Relaxed structures: Pm-3m FeCo(110) on Fm-3m Ar(100)

6 cells of FeCo(110) on 5 of Ar(100), with [001] along [01-3]; the film is strained by +2.3% and −3.5% in the plane and +0.7% along its normal. The learned potential PET-MAD placed the film on the substrate, for up to three pairs of terminations. DFT then relaxed up to 6 Å on each side of the interface, with the rest of the substrate held and the rest of the film rigid, and the same atoms of each slab alone.

The interface (35 Ar, 36 Co and 36 Fe atoms), relaxed in r2SCAN+rVV10:
107
Lattice="3.6603 7.3206 0 -7.3206 3.6603 0 0 0 44.8" pbc="T T F"
Ar -3.716 3.652 6.717
Ar -0.056 3.652 6.717
Ar -3.716 7.312 6.717
Ar -0.056 7.312 6.717
Ar 3.604 7.312 6.717
Ar -1.859 1.823 9.457
Ar -5.52 5.484 9.457
Ar -1.859 5.484 9.457
Ar 1.801 5.484 9.457
Ar -1.859 9.144 9.457
Ar 0 0 12.185
Ar -3.66 3.66 12.185
Ar 0 3.66 12.185
Ar -3.66 7.321 12.185
Ar 0 7.321 12.185
Ar -1.83 1.83 14.773
Ar -5.49 5.49 14.773
Ar -1.83 5.49 14.773
Ar 1.83 5.49 14.773
Ar -1.83 9.151 14.773
Ar 0 0 17.361
Ar -3.66 3.66 17.361
Ar 0 3.66 17.361
Ar -3.66 7.321 17.361
Ar 0 7.321 17.361
Ar -1.838 1.815 19.892
Ar -5.506 5.483 19.916
Ar -1.818 5.488 19.918
Ar 1.826 5.496 19.921
Ar -1.83 9.148 19.922
Ar 0.002 3.634 22.449
Ar -3.641 3.684 22.448
Ar -3.653 7.339 22.46
Ar 0.008 7.33 22.485
Ar 3.646 7.322 22.475
Fe 0.198 2.804 25.933
Fe -3.461 4.631 25.934
Fe 1.419 5.242 25.938
Fe -2.243 7.073 25.933
Fe 2.641 7.685 25.932
Fe -1.022 9.516 25.938
Co -2.24 2.497 26.038
Co -5.9 4.329 26.039
Co -1.024 4.939 26.037
Co -4.684 6.768 26.037
Co 0.199 7.379 26.032
Co -3.461 9.209 26.037
Fe -1.631 3.718 27.942
Fe -5.292 5.549 27.942
Fe -0.411 6.159 27.941
Fe -4.072 7.989 27.942
Fe 0.808 8.598 27.941
Fe -2.852 10.429 27.942
Co -0.412 1.583 27.96
Co -4.072 3.413 27.962
Co 0.809 4.023 27.961
Co -2.851 5.853 27.96
Co 2.029 6.464 27.96
Co -1.632 8.293 27.961
Co -2.242 2.498 29.975
Fe 0.198 2.803 29.966
Co -5.902 4.329 29.975
Fe -3.462 4.634 29.966
Co -1.021 4.939 29.974
Fe 1.419 5.244 29.966
Co -4.682 6.769 29.975
Fe -2.242 7.073 29.966
Co 0.199 7.379 29.974
Fe 2.639 7.684 29.966
Co -3.462 9.209 29.975
Fe -1.022 9.514 29.966
Co -0.411 1.583 31.975
Co -4.072 3.413 31.975
Fe -1.631 3.718 31.975
Co 0.809 4.023 31.975
Fe -5.292 5.548 31.975
Co -2.852 5.854 31.975
Fe -0.411 6.158 31.975
Co 2.029 6.463 31.975
Fe -4.072 7.989 31.975
Co -1.631 8.294 31.975
Fe 0.809 8.599 31.975
Fe -2.851 10.429 31.975
Co -2.241 2.498 33.987
Fe 0.199 2.803 33.987
Co -5.902 4.328 33.987
Fe -3.462 4.633 33.987
Co -1.021 4.938 33.987
Fe 1.419 5.243 33.987
Co -4.682 6.769 33.987
Fe -2.241 7.074 33.987
Co 0.199 7.379 33.987
Fe 2.639 7.684 33.987
Co -3.462 9.209 33.987
Fe -1.021 9.514 33.987
Co -0.411 1.583 36
Co -4.072 3.413 36
Fe -1.631 3.718 36
Co 0.809 4.023 36
Fe -5.292 5.548 36
Co -2.852 5.854 36
Fe -0.411 6.158 36
Co 2.029 6.463 36
Fe -4.072 7.989 36
Co -1.631 8.294 36
Fe 0.809 8.599 36
Fe -2.851 10.429 36

The strained slab of Pm-3m FeCo(110) alone (36 Co and 36 Fe atoms), relaxed in r2SCAN+rVV10:
72
Lattice="3.6603 7.3206 0 -7.3206 3.6603 0 0 0 24" pbc="T T F"
Fe 0.189 2.805 6.968
Fe -3.472 4.635 6.968
Fe 1.409 5.245 6.968
Fe -2.252 7.076 6.968
Fe 2.629 7.686 6.968
Fe -1.031 9.516 6.968
Co -2.251 2.5 7.069
Co -5.912 4.33 7.069
Co -1.031 4.941 7.069
Co -4.692 6.771 7.069
Co 0.189 7.381 7.069
Co -3.471 9.211 7.069
Co -0.42 1.585 8.992
Co -4.08 3.415 8.992
Fe -1.64 3.72 8.972
Co 0.8 4.025 8.992
Fe -5.3 5.55 8.972
Co -2.86 5.855 8.992
Fe -0.42 6.16 8.972
Co 2.02 6.465 8.992
Fe -4.08 7.99 8.972
Co -1.64 8.295 8.992
Fe 0.8 8.6 8.972
Fe -2.86 10.43 8.972
Co -2.254 2.502 11.007
Fe 0.186 2.806 10.998
Co -5.914 4.332 11.007
Fe -3.474 4.637 10.998
Co -1.034 4.942 11.007
Fe 1.407 5.247 10.998
Co -4.694 6.772 11.007
Fe -2.254 7.077 10.998
Co 0.186 7.382 11.007
Fe 2.627 7.687 10.998
Co -3.474 9.212 11.007
Fe -1.034 9.517 10.998
Co -0.423 1.586 13.006
Co -4.083 3.416 13.006
Fe -1.643 3.721 13.006
Co 0.797 4.026 13.006
Fe -5.303 5.551 13.006
Co -2.863 5.856 13.006
Fe -0.423 6.162 13.006
Co 2.017 6.466 13.006
Fe -4.083 7.992 13.006
Co -1.643 8.297 13.006
Fe 0.797 8.602 13.006
Fe -2.863 10.432 13.006
Co -2.253 2.501 15.019
Fe 0.187 2.806 15.019
Co -5.914 4.331 15.019
Fe -3.473 4.636 15.019
Co -1.033 4.941 15.019
Fe 1.407 5.246 15.019
Co -4.693 6.771 15.019
Fe -2.253 7.077 15.019
Co 0.187 7.382 15.019
Fe 2.627 7.687 15.019
Co -3.473 9.212 15.019
Fe -1.033 9.517 15.019
Co -0.423 1.586 17.032
Co -4.083 3.416 17.032
Fe -1.643 3.721 17.032
Co 0.797 4.026 17.032
Fe -5.303 5.551 17.032
Co -2.863 5.856 17.032
Fe -0.423 6.162 17.032
Co 2.017 6.466 17.032
Fe -4.083 7.992 17.032
Co -1.643 8.297 17.032
Fe 0.797 8.602 17.032
Fe -2.863 10.432 17.032
